Relaxed point defects in Ca7V3N9 (P21/m)

Each is one defect in a periodic cell, named by the atoms that it adds and removes. Nearby atoms may have rearranged, and its site needn't be the most stable one. Unless it was free, the lattice is the bulk crystal's, which may come from another functional.

Ti in place of one V atom (Ca28N36TiV11, atomic moments summing to 0.9 μB), loosely relaxed in r2SCAN:
76
Lattice="-5.8037 0 -8.9518 6.2667 0 -8.9474 6.0352 -9.9391 0.0022" pbc="T T T"
Ca 3.921 -5.668 -16.387
Ca 0.844 -0.824 -16.325
V 3.135 -2.609 -15.365
N 5.702 -9.003 -14.927
N 3.179 -7.599 -14.938
N 2.75 -4.221 -14.815
N 5.711 -6.156 -14.663
N 2.419 -1.251 -14.366
V 4.761 -7.669 -14.128
Ca 4.906 -4.211 -13.517
Ca -1.161 -0.837 -13.488
Ca 7.9 -9.098 -13.329
Ca 1.834 -5.718 -13.313
V 1.976 -2.265 -12.717
N 4.347 -8.653 -12.464
N 1.026 -3.78 -12.167
N 3.995 -5.682 -11.985
N 3.55 -2.331 -11.897
N 1.016 -0.944 -11.911
V 3.612 -7.304 -11.462
N 1.662 -7.456 -11.407
N 7.756 -7.483 -11.441
Ca -0.342 -2.491 -10.788
Ca 5.697 -2.482 -10.792
Ca 5.88 -9.127 -10.492
Ca -0.152 -5.762 -10.442
Ca 5.863 -5.771 -10.394
Ca 2.805 -4.235 -10.43
Ca -3.309 -0.739 -10.225
Ca 2.722 -0.727 -10.204
N 10.252 -7.488 -9.696
V 2.219 -7.451 -9.567
N 4.155 -7.507 -9.581
Ti 8.276 -7.477 -9.532
N -1.162 -4.015 -9.103
N 4.869 -4.015 -9.103
N -1.168 -0.954 -9.124
N 4.883 -0.95 -9.11
N 1.619 -8.988 -8.787
N 1.63 -5.916 -8.79
N 7.63 -9.061 -8.716
N 7.647 -5.869 -8.747
V -1.755 -2.483 -8.329
V 4.29 -2.485 -8.33
N -3.685 -2.413 -8.295
N 2.356 -2.41 -8.295
Ca 3.751 -9.213 -7.667
Ca 9.692 -9.398 -7.501
Ca 3.697 -5.692 -7.468
Ca 0.644 -4.148 -7.468
Ca 6.677 -4.147 -7.455
Ca 0.584 -0.84 -7.364
Ca 0.775 -7.458 -7.128
Ca 6.832 -7.448 -7.103
N -1.185 -2.468 -6.487
N 4.852 -2.437 -6.485
V 2.91 -2.604 -6.423
N 5.465 -8.994 -6.002
N 2.936 -7.588 -6.001
N 2.517 -4.218 -5.884
N 5.479 -6.15 -5.726
N 2.214 -1.223 -5.434
V 4.528 -7.664 -5.204
Ca 4.686 -4.201 -4.594
Ca -1.404 -0.835 -4.577
Ca 7.668 -9.082 -4.352
Ca 1.598 -5.708 -4.383
V 1.748 -2.263 -3.775
N 4.148 -8.66 -3.553
N 0.797 -3.772 -3.229
N 3.775 -5.67 -3.088
N 3.318 -2.335 -2.952
N 0.791 -0.941 -2.971
V 3.42 -7.301 -2.586
Ca 5.651 -9.116 -1.545
Ca 2.567 -4.259 -1.474

Tl in place of one Ca atom (Ca27N36TlV12, charge +1), loosely relaxed in r2SCAN:
76
Lattice="-5.8037 0 -8.9518 6.2667 0 -8.9474 6.0352 -9.9391 0.0022" pbc="T T T"
Ca 3.96 -5.72 -16.378
Ca 0.855 -0.783 -16.382
V 3.063 -2.594 -15.383
N 5.692 -9.048 -14.985
N 3.162 -7.603 -14.927
N 2.776 -4.233 -14.841
N 5.72 -6.27 -14.51
N 2.222 -1.304 -14.397
V 4.75 -7.749 -14.112
Ca 4.919 -4.24 -13.548
Ca -1.121 -0.852 -13.523
Ca 7.828 -9.116 -13.341
Ca 1.862 -5.739 -13.341
V 1.939 -2.286 -12.732
N 4.382 -8.713 -12.453
N 0.995 -3.805 -12.179
N 3.959 -5.714 -12.01
N 3.534 -2.391 -11.966
N 1.023 -0.949 -11.896
V 3.62 -7.342 -11.483
N 1.685 -7.558 -11.417
N 7.722 -7.386 -11.366
Ca 5.709 -2.488 -10.87
Ca -0.306 -2.474 -10.769
Ca 5.902 -9.101 -10.494
Ca -0.174 -5.802 -10.48
Ca 5.885 -5.773 -10.47
Ca 2.804 -4.236 -10.483
Ca 2.852 -0.601 -10.402
Ca -3.26 -0.68 -10.332
V 2.242 -7.487 -9.585
N 4.164 -7.524 -9.603
N 10.189 -7.459 -9.594
V 8.263 -7.429 -9.535
N -1.267 -3.985 -9.197
N 4.877 -3.987 -9.151
N 4.941 -0.969 -9.165
N -1.157 -0.935 -9.133
N 1.644 -5.943 -8.887
N 1.65 -8.99 -8.751
N 7.647 -8.96 -8.771
N 7.68 -5.902 -8.764
V 4.312 -2.458 -8.385
V -1.757 -2.449 -8.35
N 2.477 -2.363 -8.36
N -3.681 -2.422 -8.307
Ca 9.716 -9.329 -7.59
Ca 3.773 -9.162 -7.572
Ca 3.629 -5.576 -7.539
Tl 0.594 -4.137 -7.463
Ca 6.638 -4.202 -7.442
Ca 0.585 -0.824 -7.411
Ca 6.824 -7.45 -7.098
Ca 0.746 -7.402 -7.14
N 4.747 -2.472 -6.57
N -1.359 -2.254 -6.47
V 2.812 -2.547 -6.391
N 2.92 -7.414 -5.985
N 5.422 -5.963 -5.99
N 5.469 -8.807 -5.776
N 2.279 -1.148 -5.492
N 2.547 -3.916 -5.374
V 4.501 -7.325 -5.17
Ca -1.404 -0.793 -4.557
Ca 4.722 -4.181 -4.55
Ca 7.646 -9.124 -4.374
Ca 1.625 -5.782 -4.357
V 1.818 -2.46 -3.795
N 4.123 -6.206 -3.494
N 3.773 -9.087 -3.212
N 0.827 -3.894 -3.105
N 0.831 -1.042 -3.063
N 3.355 -2.436 -2.932
V 3.391 -7.54 -2.529
Ca 5.699 -9.143 -1.559
Ca 2.493 -4.231 -1.36

Tl in place of one Ca atom (Ca27N36TlV12, charge -1), loosely relaxed in r2SCAN:
76
Lattice="-5.8037 0 -8.9518 6.2667 0 -8.9474 6.0352 -9.9391 0.0022" pbc="T T T"
Ca 3.959 -5.715 -16.438
Ca 0.84 -0.838 -16.33
V 3.136 -2.669 -15.415
N 5.488 -9.004 -15.1
N 3.088 -7.554 -14.935
N 2.793 -4.285 -14.875
N 5.699 -6.182 -14.703
N 2.338 -1.394 -14.404
V 4.696 -7.694 -14.189
Ca 4.921 -4.239 -13.538
Ca -1.156 -0.82 -13.545
Tl 7.768 -9.072 -13.354
Ca 1.849 -5.744 -13.367
V 1.948 -2.337 -12.744
N 4.319 -8.678 -12.497
N 0.982 -3.845 -12.186
N 3.967 -5.7 -12.008
N 3.53 -2.423 -11.953
N 0.997 -1.015 -11.912
V 3.597 -7.323 -11.482
N 1.652 -7.501 -11.388
N 7.694 -7.226 -11.303
Ca -0.306 -2.493 -10.765
Ca 5.679 -2.471 -10.822
Ca 5.908 -9.092 -10.553
Ca -0.167 -5.828 -10.499
Ca 5.879 -5.752 -10.456
Ca 2.782 -4.247 -10.458
Ca 2.818 -0.643 -10.409
Ca -3.256 -0.706 -10.239
N 4.164 -7.513 -9.608
N 10.181 -7.399 -9.583
V 2.229 -7.462 -9.55
V 8.263 -7.377 -9.541
N -1.162 -4.016 -9.134
N 4.848 -3.978 -9.141
N -1.143 -0.917 -9.107
N 4.883 -0.94 -9.119
N 7.608 -8.935 -8.826
N 1.606 -5.935 -8.799
N 7.666 -5.848 -8.761
N 1.678 -9.002 -8.727
N -3.668 -2.461 -8.357
V -1.735 -2.471 -8.345
V 4.253 -2.458 -8.349
N 2.32 -2.427 -8.288
Ca 9.679 -9.26 -7.696
Ca 3.856 -9.082 -7.622
Ca 3.674 -5.554 -7.539
Ca 0.619 -4.181 -7.458
Ca 6.633 -4.157 -7.442
Ca 0.617 -0.819 -7.383
Ca 6.83 -7.434 -7.132
Ca 0.835 -7.514 -7.039
N 4.825 -2.466 -6.505
N -1.177 -2.449 -6.504
V 2.876 -2.59 -6.411
N 3.102 -7.337 -6.103
N 5.526 -5.915 -5.968
N 5.52 -8.805 -5.766
N 2.458 -4.179 -5.823
N 2.18 -1.237 -5.414
V 4.578 -7.269 -5.191
Ca 4.664 -4.158 -4.584
Ca -1.503 -0.781 -4.6
Ca 7.635 -9.11 -4.362
Ca 1.624 -5.829 -4.383
V 1.769 -2.32 -3.763
N 4.107 -6.209 -3.515
N 0.808 -3.824 -3.186
N 3.845 -9.152 -3.057
N 3.353 -2.426 -2.95
N 0.846 -0.986 -2.939
V 3.374 -7.551 -2.535
Ca 5.686 -9.133 -1.501
Ca 2.513 -4.225 -1.38

Tl in place of one Ca atom (Ca27N36TlV12, atomic moments summing to 0.8 μB), relaxed in r2SCAN:
76
Lattice="-5.8037 0 -8.9518 6.2667 0 -8.9474 6.0352 -9.9391 0.0022" pbc="T T T"
Ca 3.958 -5.742 -16.389
Ca 0.864 -0.797 -16.387
V 3.084 -2.602 -15.406
N 5.691 -9.065 -14.992
N 3.153 -7.61 -14.931
N 2.793 -4.243 -14.854
N 5.72 -6.308 -14.463
N 2.266 -1.29 -14.404
V 4.746 -7.774 -14.11
Ca 4.916 -4.252 -13.553
Ca -1.113 -0.854 -13.518
Ca 1.865 -5.743 -13.352
Ca 7.833 -9.107 -13.343
V 1.944 -2.283 -12.75
N 4.377 -8.728 -12.449
N 0.991 -3.802 -12.197
N 3.945 -5.706 -12.004
N 3.531 -2.4 -11.971
N 1.024 -0.95 -11.91
V 3.615 -7.341 -11.484
N 1.674 -7.567 -11.435
N 7.711 -7.385 -11.382
Ca 5.713 -2.488 -10.879
Ca -0.303 -2.471 -10.761
Ca 5.899 -9.095 -10.494
Ca -0.18 -5.808 -10.482
Ca 5.892 -5.785 -10.478
Ca 2.792 -4.236 -10.488
Ca 2.849 -0.608 -10.407
Ca -3.267 -0.681 -10.334
V 2.248 -7.491 -9.603
N 4.178 -7.52 -9.597
N 10.213 -7.455 -9.576
V 8.277 -7.435 -9.549
N -1.257 -3.977 -9.194
N 4.875 -3.994 -9.165
N 4.934 -0.978 -9.173
N -1.171 -0.91 -9.137
N 1.662 -5.944 -8.928
N 1.647 -8.999 -8.757
N 7.653 -8.973 -8.784
N 7.685 -5.899 -8.777
V 4.316 -2.468 -8.393
V -1.783 -2.439 -8.356
N -3.714 -2.432 -8.34
N 2.46 -2.386 -8.335
Ca 9.712 -9.332 -7.596
Ca 3.771 -9.15 -7.589
Ca 3.624 -5.576 -7.571
Ca 6.651 -4.192 -7.461
Tl 0.54 -4.21 -7.387
Ca 0.587 -0.846 -7.424
Ca 0.74 -7.4 -7.156
Ca 6.823 -7.455 -7.118
N 4.789 -2.473 -6.578
N -1.308 -2.263 -6.488
V 2.862 -2.518 -6.391
N 2.916 -7.399 -5.996
N 5.419 -5.951 -6.016
N 5.464 -8.796 -5.776
N 2.31 -1.112 -5.508
N 2.534 -3.893 -5.385
V 4.504 -7.303 -5.184
Ca 4.715 -4.185 -4.555
Ca -1.419 -0.794 -4.574
Ca 7.638 -9.121 -4.383
Ca 1.633 -5.784 -4.361
V 1.827 -2.468 -3.812
N 4.137 -6.222 -3.512
N 3.754 -9.12 -3.18
N 0.834 -3.897 -3.108
N 0.832 -1.051 -3.083
N 3.361 -2.44 -2.94
V 3.389 -7.553 -2.522
Ca 5.692 -9.138 -1.558
Ca 2.487 -4.215 -1.343

Ga in place of one V atom (Ca28GaN36V11), loosely relaxed in r2SCAN:
76
Lattice="-5.8037 0 -8.9518 6.2667 0 -8.9474 6.0352 -9.9391 0.0022" pbc="T T T"
Ca 3.928 -5.686 -16.492
Ca 0.818 -0.803 -16.366
V 3.139 -2.4 -15.374
N 5.668 -8.97 -14.983
N 3.156 -7.536 -14.966
N 5.694 -6.123 -14.71
N 2.72 -0.849 -14.68
N 2.438 -3.761 -14.413
V 4.745 -7.639 -14.159
Ca 4.875 -4.172 -13.513
Ca -1.16 -0.824 -13.53
Ca 7.89 -9.135 -13.337
Ca 1.84 -5.76 -13.314
V 1.986 -2.569 -12.763
N 4.365 -8.648 -12.503
N 0.992 -1.098 -12.135
N 4.022 -5.713 -12.013
N 1.057 -3.94 -11.955
N 3.549 -2.446 -11.941
N 7.778 -7.476 -11.451
V 3.635 -7.32 -11.471
N 1.683 -7.479 -11.398
Ca -0.329 -2.489 -10.795
Ca 5.7 -2.493 -10.788
Ca -0.1 -5.75 -10.479
Ca 5.861 -9.135 -10.444
Ca 5.883 -5.769 -10.37
Ca 2.838 -4.3 -10.363
Ca 2.698 -0.766 -10.313
Ca -3.29 -0.742 -10.213
N 10.212 -7.482 -9.686
V 2.25 -7.473 -9.556
N 4.185 -7.5 -9.589
Ga 8.185 -7.472 -9.479
N 4.849 -0.938 -9.155
N -1.166 -4.066 -9.117
N 4.881 -3.999 -9.084
N -1.165 -0.992 -9.118
N 7.599 -9.11 -8.752
N 1.622 -8.993 -8.775
N 1.65 -5.946 -8.777
N 7.643 -5.82 -8.716
N -3.681 -2.468 -8.31
V -1.749 -2.525 -8.339
V 4.279 -2.467 -8.333
N 2.35 -2.438 -8.307
Ca 9.713 -9.279 -7.65
Ca 3.676 -9.31 -7.494
Ca 3.722 -5.699 -7.45
Ca 0.632 -4.164 -7.449
Ca 6.682 -4.124 -7.414
Ca 0.606 -0.833 -7.394
Ca 6.797 -7.465 -7.161
Ca 0.822 -7.45 -7.097
N -1.182 -2.551 -6.499
N 4.844 -2.418 -6.491
V 2.9 -2.608 -6.429
N 5.473 -8.957 -5.927
N 2.969 -7.522 -5.942
N 2.544 -4.225 -5.878
N 5.507 -6.121 -5.715
N 2.157 -1.261 -5.42
V 4.542 -7.608 -5.128
Ca 4.675 -4.203 -4.571
Ca -1.363 -0.799 -4.558
Ca 7.679 -9.09 -4.376
Ca 1.603 -5.706 -4.39
V 1.747 -2.268 -3.769
N 4.099 -8.667 -3.472
N 0.794 -3.781 -3.227
N 3.791 -5.78 -3.118
N 3.328 -2.357 -2.957
N 0.806 -0.94 -2.946
V 3.357 -7.347 -2.485
Ca 5.683 -9.125 -1.557
Ca 2.571 -4.279 -1.476

Ga in place of one V atom (Ca28GaN36V11, charge -2), loosely relaxed in r2SCAN:
76
Lattice="-5.8037 0 -8.9518 6.2667 0 -8.9474 6.0352 -9.9391 0.0022" pbc="T T T"
Ca 3.904 -5.641 -16.456
Ca 0.839 -0.838 -16.385
V 3.139 -2.486 -15.396
N 3.147 -7.453 -14.903
N 5.642 -8.875 -14.8
N 5.642 -6.032 -14.8
N 2.592 -3.926 -14.524
N 2.581 -1.039 -14.538
V 4.695 -7.453 -14.057
Ca 4.891 -4.164 -13.529
Ca -1.145 -0.804 -13.532
Ca 1.795 -5.775 -13.352
Ca 7.906 -9.096 -13.348
V 2.034 -2.487 -12.8
N 4.149 -8.907 -12.305
N 4.148 -6 -12.307
N 1.069 -3.9 -12.051
N 1.057 -1.068 -12.07
N 3.588 -2.495 -11.961
V 3.58 -7.453 -11.461
N 1.627 -7.454 -11.367
N 7.662 -7.452 -11.367
Ca -0.245 -2.484 -10.781
Ca 5.789 -2.485 -10.778
Ca 5.889 -9.109 -10.473
Ca -0.149 -5.802 -10.468
Ca 5.889 -5.797 -10.475
Ca 2.848 -0.624 -10.457
Ca 2.818 -4.301 -10.392
Ca -3.218 -0.668 -10.393
N 4.163 -7.452 -9.58
V 2.228 -7.454 -9.525
V 8.261 -7.453 -9.535
N 10.191 -7.453 -9.532
N -1.167 -0.949 -9.151
N -1.163 -4.028 -9.139
N 4.867 -4.019 -9.149
N 4.871 -0.941 -9.137
N 1.625 -9.01 -8.784
N 7.67 -8.997 -8.78
N 1.623 -5.898 -8.786
N 7.671 -5.907 -8.782
V -1.764 -2.485 -8.379
V 4.27 -2.483 -8.377
N -3.695 -2.467 -8.336
N 2.338 -2.5 -8.333
Ca 9.707 -9.268 -7.503
Ca 3.65 -9.239 -7.409
Ca 3.652 -5.668 -7.418
Ca 6.609 -4.187 -7.385
Ca 0.609 -4.13 -7.434
Ca 0.571 -0.778 -7.384
Ca 0.726 -7.453 -7.115
Ca 6.745 -7.452 -7.118
N -1.177 -2.509 -6.54
N 4.857 -2.459 -6.538
V 2.906 -2.479 -6.445
N 2.728 -7.451 -5.96
N 5.567 -9.029 -5.915
N 5.569 -5.866 -5.927
N 2.346 -3.923 -5.582
N 2.362 -1.036 -5.577
Ga 4.52 -7.442 -5.208
Ca 4.672 -4.174 -4.568
Ca -1.365 -0.791 -4.567
Ca 7.599 -9.132 -4.397
Ca 1.641 -5.813 -4.403
V 1.802 -2.486 -3.848
N 3.88 -9.03 -3.172
N 3.893 -5.898 -3.193
N 0.828 -3.904 -3.115
N 0.837 -1.071 -3.103
N 3.357 -2.478 -3.01
V 3.361 -7.459 -2.496
Ca 5.654 -9.107 -1.512
Ca 2.619 -4.348 -1.507

Sn in place of one V atom (Ca28N36SnV11, charge +1), loosely relaxed in r2SCAN:
76
Lattice="-5.8037 0 -8.9518 6.2667 0 -8.9474 6.0352 -9.9391 0.0022" pbc="T T T"
Ca 3.899 -5.57 -16.3
Ca 0.84 -0.818 -16.349
V 3.133 -2.572 -15.367
N 3.167 -7.597 -14.963
N 5.691 -9.011 -14.943
N 5.697 -6.156 -14.667
N 2.713 -4.144 -14.729
N 2.446 -1.21 -14.379
V 4.757 -7.675 -14.145
Ca 4.904 -4.19 -13.491
Ca -1.14 -0.841 -13.465
Ca 7.868 -9.119 -13.358
Ca 1.831 -5.726 -13.307
V 1.983 -2.292 -12.739
N 4.384 -8.638 -12.476
N 1.023 -3.798 -12.145
N 4.004 -5.678 -11.974
N 3.551 -2.352 -11.916
N 1.019 -0.955 -11.933
N 7.813 -7.46 -11.496
V 3.628 -7.301 -11.465
N 1.677 -7.462 -11.412
Ca -0.328 -2.485 -10.784
Ca 5.707 -2.484 -10.791
Ca 5.855 -9.156 -10.471
Ca -0.101 -5.718 -10.499
Ca 5.856 -5.743 -10.382
Ca 2.81 -4.238 -10.428
Ca 2.718 -0.779 -10.215
Ca -3.307 -0.746 -10.227
V 2.233 -7.455 -9.574
N 4.175 -7.509 -9.582
Sn 8.318 -7.489 -9.431
N -1.167 -4.024 -9.119
N 4.868 -4.015 -9.099
N -1.177 -0.959 -9.126
N 4.868 -0.949 -9.12
N 1.623 -8.987 -8.793
N 1.631 -5.921 -8.807
N 7.605 -9.184 -8.675
N 7.653 -5.752 -8.703
V -1.755 -2.491 -8.338
V 4.293 -2.487 -8.335
N -3.683 -2.427 -8.299
N 2.356 -2.414 -8.293
Ca 3.735 -9.215 -7.642
Ca 3.682 -5.679 -7.477
Ca 0.643 -4.147 -7.48
Ca 6.648 -4.124 -7.407
Ca 9.609 -9.58 -7.348
Ca 0.543 -0.866 -7.333
Ca 0.748 -7.458 -7.157
Ca 6.797 -7.451 -7.087
N -1.188 -2.481 -6.493
N 4.847 -2.425 -6.487
V 2.908 -2.594 -6.427
N 5.445 -8.964 -5.973
N 2.926 -7.557 -5.994
N 2.503 -4.189 -5.86
N 5.467 -6.117 -5.768
N 2.236 -1.195 -5.444
V 4.508 -7.61 -5.189
Ca 4.692 -4.177 -4.607
Ca -1.413 -0.819 -4.573
Ca 1.589 -5.704 -4.416
Ca 7.659 -9.083 -4.349
V 1.756 -2.28 -3.787
N 4.114 -8.671 -3.547
N 3.823 -5.781 -3.212
N 0.814 -3.785 -3.211
N 3.326 -2.355 -2.961
N 0.799 -0.954 -2.983
V 3.416 -7.337 -2.594
Ca 5.681 -9.148 -1.549
Ca 2.579 -4.248 -1.478
N 4.099 -7.443 -0.87

Sn in place of one V atom (Ca28N36SnV11, charge -1), loosely relaxed in r2SCAN:
76
Lattice="-5.8037 0 -8.9518 6.2667 0 -8.9474 6.0352 -9.9391 0.0022" pbc="T T T"
Ca 3.907 -5.631 -16.449
Ca 0.839 -0.834 -16.388
V 3.138 -2.479 -15.398
N 3.145 -7.454 -14.905
N 5.644 -8.875 -14.799
N 5.644 -6.033 -14.799
N 2.595 -3.915 -14.524
N 2.584 -1.032 -14.537
V 4.692 -7.454 -14.059
Ca 4.888 -4.164 -13.531
Ca -1.147 -0.804 -13.533
Ca 7.852 -9.109 -13.356
Ca 1.833 -5.756 -13.345
V 2.036 -2.478 -12.799
N 4.156 -8.906 -12.307
N 4.155 -6.002 -12.307
N 1.069 -3.891 -12.053
N 1.058 -1.064 -12.066
N 3.591 -2.485 -11.96
V 3.583 -7.454 -11.464
N 1.627 -7.454 -11.382
N 7.657 -7.452 -11.359
Ca -0.244 -2.477 -10.775
Ca 5.792 -2.491 -10.772
Ca 5.883 -9.11 -10.469
Ca -0.137 -5.786 -10.471
Ca 5.883 -5.796 -10.47
Ca 2.818 -4.293 -10.397
Ca -3.218 -0.676 -10.399
Ca 2.833 -0.646 -10.435
N 4.153 -7.453 -9.576
V 2.221 -7.453 -9.538
V 8.255 -7.454 -9.519
N 10.193 -7.454 -9.535
N -1.165 -4.028 -9.143
N 4.865 -4.024 -9.142
N -1.17 -0.943 -9.145
N 4.869 -0.94 -9.142
N 1.622 -9.01 -8.796
N 7.669 -9 -8.774
N 1.621 -5.897 -8.796
N 7.669 -5.907 -8.774
V -1.763 -2.484 -8.38
V 4.271 -2.483 -8.378
N -3.693 -2.474 -8.342
N 2.341 -2.493 -8.34
Ca 9.71 -9.277 -7.496
Ca 3.651 -5.66 -7.455
Ca 3.648 -9.251 -7.45
Ca 6.62 -4.171 -7.391
Ca 0.608 -4.133 -7.437
Ca 0.583 -0.796 -7.393
Ca 0.698 -7.453 -7.143
Ca 6.769 -7.454 -7.118
N -1.177 -2.505 -6.542
N 4.857 -2.464 -6.54
V 2.906 -2.488 -6.449
N 2.689 -7.453 -5.982
N 5.596 -9.062 -5.913
N 5.596 -5.842 -5.917
N 2.349 -3.931 -5.583
N 2.366 -1.049 -5.577
Sn 4.514 -7.451 -5.016
Ca 4.677 -4.119 -4.571
Ca -1.359 -0.847 -4.572
Ca 7.636 -9.151 -4.392
Ca 1.585 -5.798 -4.409
V 1.804 -2.493 -3.849
N 3.9 -8.979 -3.233
N 3.903 -5.932 -3.238
N 0.827 -3.907 -3.113
N 0.835 -1.079 -3.105
N 3.359 -2.485 -3.01
V 3.337 -7.454 -2.46
Ca 5.667 -9.121 -1.517
Ca 2.601 -4.322 -1.482

Sn in place of one V atom (Ca28N36SnV11, atomic moments summing to 0.8 μB), loosely relaxed in r2SCAN:
76
Lattice="-5.8037 0 -8.9518 6.2667 0 -8.9474 6.0352 -9.9391 0.0022" pbc="T T T"
Ca 3.958 -5.614 -16.569
Ca 0.851 -0.824 -16.391
V 3.122 -2.357 -15.379
N 3.188 -7.293 -14.936
N 5.696 -5.897 -14.937
N 2.736 -0.739 -14.865
N 5.7 -8.743 -14.653
N 2.384 -3.708 -14.369
V 4.763 -7.222 -14.116
Ca 4.861 -4.122 -13.509
Ca -1.165 -0.742 -13.51
Ca 7.882 -9.263 -13.306
Ca 1.86 -5.803 -13.317
V 1.968 -2.73 -12.711
N 4.341 -6.236 -12.459
N 0.995 -1.219 -12.182
N 3.965 -9.184 -11.995
N 10.026 -9.458 -11.947
N 1.047 -4.038 -11.873
N 3.548 -2.666 -11.902
V 3.578 -7.574 -11.458
N 1.627 -7.411 -11.388
N 7.635 -7.472 -11.324
Ca -0.364 -2.493 -10.805
Ca 5.682 -2.473 -10.783
Ca 5.87 -5.767 -10.504
Ca -0.135 -5.719 -10.47
Ca 5.832 -9.132 -10.418
Ca 2.773 -0.775 -10.397
Ca -3.25 -0.731 -10.432
Ca 2.76 -4.264 -10.226
V 8.282 -7.463 -9.603
N 4.125 -7.39 -9.583
V 2.186 -7.443 -9.55
N 10.129 -7.417 -9.494
N -1.143 -4.012 -9.101
N 4.886 -4.036 -9.098
N -1.174 -0.954 -9.114
N 4.878 -0.964 -9.073
N 1.597 -8.974 -8.778
N 7.666 -8.949 -8.793
N 7.66 -5.977 -8.8
N 1.622 -5.918 -8.733
N -3.695 -2.547 -8.303
V -1.767 -2.491 -8.337
N 2.35 -2.519 -8.317
V 4.283 -2.493 -8.318
Ca 3.769 -5.702 -7.633
Ca 3.669 -9.253 -7.51
Ca 0.612 -0.793 -7.46
Ca 9.742 -9.21 -7.448
Ca 0.609 -4.111 -7.379
Ca 6.663 -4.135 -7.402
Ca 0.821 -7.453 -7.054
Ca 6.897 -7.447 -7.122
N -1.2 -2.516 -6.5
N 4.843 -2.481 -6.49
V 2.888 -2.321 -6.434
N 5.501 -8.841 -5.891
N 2.929 -7.339 -5.879
N 5.562 -5.922 -5.936
N 2.497 -0.705 -5.89
N 2.124 -3.646 -5.443
V 4.624 -7.354 -5.308
Ca 4.667 -4.079 -4.587
Ca -1.348 -0.793 -4.606
Ca 7.624 -9.166 -4.371
Ca 1.638 -5.708 -4.382
V 1.714 -2.637 -3.782
N 3.809 -5.582 -3.153
N 0.768 -1.138 -3.208
N 0.767 -3.981 -2.972
N 3.289 -2.519 -2.987
Sn 3.539 -7.507 -2.766
Ca 5.631 -9.212 -1.48
Ca 2.601 -4.327 -1.44

Rh in place of one V atom (Ca28N36RhV11, charge -2), loosely relaxed in r2SCAN:
76
Lattice="-5.8037 0 -8.9518 6.2667 0 -8.9474 6.0352 -9.9391 0.0022" pbc="T T T"
Ca 0.858 -0.871 -16.4
Ca 3.938 -5.666 -16.342
V 3.13 -2.596 -15.397
N 3.184 -7.459 -14.774
N 5.712 -8.877 -14.691
N 5.713 -6.046 -14.679
N 2.722 -4.16 -14.735
N 2.424 -1.223 -14.435
V 4.726 -7.466 -13.949
Ca 4.885 -4.176 -13.498
Ca -1.148 -0.801 -13.499
Ca 7.903 -9.116 -13.402
Ca 1.754 -5.778 -13.322
V 2.014 -2.308 -12.752
N 4.131 -8.92 -12.244
N 4.119 -5.978 -12.231
N 1.055 -3.79 -12.178
N 3.588 -2.417 -11.932
N 1.07 -0.965 -11.936
N 1.612 -7.46 -11.372
V 3.558 -7.453 -11.412
N 7.506 -7.454 -11.194
Ca -0.289 -2.504 -10.799
Ca 5.743 -2.469 -10.798
Ca 5.919 -9.096 -10.452
Ca -0.33 -5.911 -10.451
Ca 2.784 -4.304 -10.461
Ca -3.251 -0.672 -10.458
Ca 5.918 -5.816 -10.448
Ca 2.781 -0.673 -10.281
V 2.162 -7.458 -9.532
N 4.113 -7.457 -9.523
V 8.441 -7.455 -9.476
N 4.849 -4.044 -9.159
N -1.184 -0.929 -9.161
N 10.263 -7.457 -9.062
N -1.16 -4.001 -9.139
N 4.874 -0.974 -9.136
N 1.578 -9.02 -8.792
N 7.728 -8.981 -8.752
N 1.578 -5.896 -8.792
N 7.729 -5.93 -8.747
V -1.767 -2.465 -8.373
V 4.266 -2.51 -8.37
N -3.7 -2.483 -8.345
N 2.333 -2.492 -8.34
Ca 3.718 -9.178 -7.598
Ca 3.719 -5.738 -7.6
Ca 0.627 -4.104 -7.45
Ca 9.74 -9.25 -7.396
Ca 6.617 -4.225 -7.409
Ca 0.586 -0.748 -7.413
Ca 0.614 -7.457 -7.171
Ca 6.823 -7.458 -7.114
N -1.186 -2.467 -6.539
N 4.849 -2.509 -6.536
V 2.898 -2.379 -6.445
N 5.5 -8.936 -6.02
N 2.877 -7.457 -6.029
N 5.498 -5.98 -6.021
N 2.493 -0.815 -5.786
N 2.19 -3.75 -5.48
V 4.482 -7.458 -5.13
Ca 4.689 -4.196 -4.635
Ca -1.343 -0.78 -4.639
Ca 7.559 -9.137 -4.373
Ca 1.634 -5.798 -4.449
V 1.784 -2.669 -3.796
N 4.313 -8.761 -3.596
N 4.323 -6.161 -3.597
N 0.826 -1.185 -3.227
N 0.838 -4.009 -2.982
N 3.359 -2.558 -2.978
Rh 3.092 -7.457 -2.786
Ca 5.474 -9.002 -1.503
Ca 2.544 -4.296 -1.321
